Relaxed crystal structures

Cs2SnCl4 (I4/mmm), relaxed in HSEsol:
{"group": "I4/mmm", "cell": {"a": 5.512, "c": 17.087}, "sites": [["Cs", "4e", 0, 0, 0.3596], ["Sn", "2a", 0, 0, 0], ["Cl", "4c", 0, 0.5, 0], ["Cl", "4e", 0, 0, 0.1629]]}

SnGe2Cl4 (P-3m1), relaxed in HSEsol:
{"group": "P-3m1", "cell": {"a": 4.12, "c": 14.526}, "sites": [["Sn", "1a", 0, 0, 0], ["Cl", "2d", "1/3", "2/3", 0.1053], ["Cl", "2d", "1/3", "2/3", 0.6712], ["Ge", "2d", "1/3", "2/3", 0.5233]]}

CaGe2Cl4 (P-3m1), relaxed in HSEsol:
{"group": "P-3m1", "cell": {"a": 4.074, "c": 14.424}, "sites": [["Ca", "1a", 0, 0, 0], ["Cl", "2d", "1/3", "2/3", 0.0957], ["Cl", "2d", "1/3", "2/3", 0.6728], ["Ge", "2d", "1/3", "2/3", 0.5239]]}

CaGe2Cl4 (P-3m1), relaxed in r2SCAN:
{"group": "P-3m1", "cell": {"a": 4.109, "c": 14.053}, "sites": [["Ca", "1a", 0, 0, 0], ["Cl", "2d", "1/3", "2/3", 0.0992], ["Cl", "2d", "1/3", "2/3", 0.6783], ["Ge", "2d", "1/3", "2/3", 0.5245]]}

SrGe2Cl4 (P-3m1), relaxed in HSEsol:
{"group": "P-3m1", "cell": {"a": 4.189, "c": 14.546}, "sites": [["Sr", "1a", 0, 0, 0], ["Cl", "2d", "1/3", "2/3", 0.1022], ["Cl", "2d", "1/3", "2/3", 0.6704], ["Ge", "2d", "1/3", "2/3", 0.5225]]}

WI2Cl4 (P-1), relaxed in HSEsol:
{"group": "P-1", "cell": {"a": 6.963, "b": 6.873, "c": 7.088, "alpha": 53.51, "beta": 56.29, "gamma": 57.61}, "sites": [["W", "1a", 0, 0, 0], ["I", "2i", 0.4136, 0.1112, 0.7387], ["Cl", "2i", 0.7993, 0.371, 0.0429], ["Cl", "2i", 0.0734, 0.7989, 0.3611]]}

WBr2Cl4 (P-1), relaxed in HSEsol:
{"group": "P-1", "cell": {"a": 6.86, "b": 6.831, "c": 6.94, "alpha": 54.8, "beta": 55.59, "gamma": 55.56}, "sites": [["W", "1a", 0, 0, 0], ["Br", "2i", 0.3873, 0.0911, 0.7627], ["Cl", "2i", 0.7848, 0.3683, 0.0718], ["Cl", "2i", 0.0847, 0.7832, 0.3601]]}

MoBr2Cl4 (P-1), relaxed in HSEsol:
{"group": "P-1", "cell": {"a": 6.677, "b": 6.708, "c": 6.714, "alpha": 55.24, "beta": 56.15, "gamma": 55.73}, "sites": [["Mo", "1a", 0, 0, 0], ["Br", "2i", 0.3973, 0.0868, 0.7607], ["Cl", "2i", 0.7833, 0.3725, 0.0762], ["Cl", "2i", 0.088, 0.777, 0.3707]]}

CaGe2Cl4 (R-3m), relaxed in HSEsol:
{"group": "R-3m", "cell": {"a": 4.076, "c": 44.137}, "sites": [["Ca", "3a", 0, 0, 0], ["Cl", "6c", 0, 0, 0.3646], ["Cl", "6c", 0, 0, 0.1102], ["Ge", "6c", 0, 0, 0.1589]]}

CaGe2Cl4 (C2/m), relaxed in HSEsol:
{"group": "C2/m", "cell": {"a": 7.032, "b": 6.605, "c": 8.808, "beta": 121.31}, "sites": [["Ca", "2a", 0, 0, 0], ["Ge", "4i", 0.6248, 0, 0.4316], ["Cl", "8j", 0.3823, 0.2464, 0.2154]]}
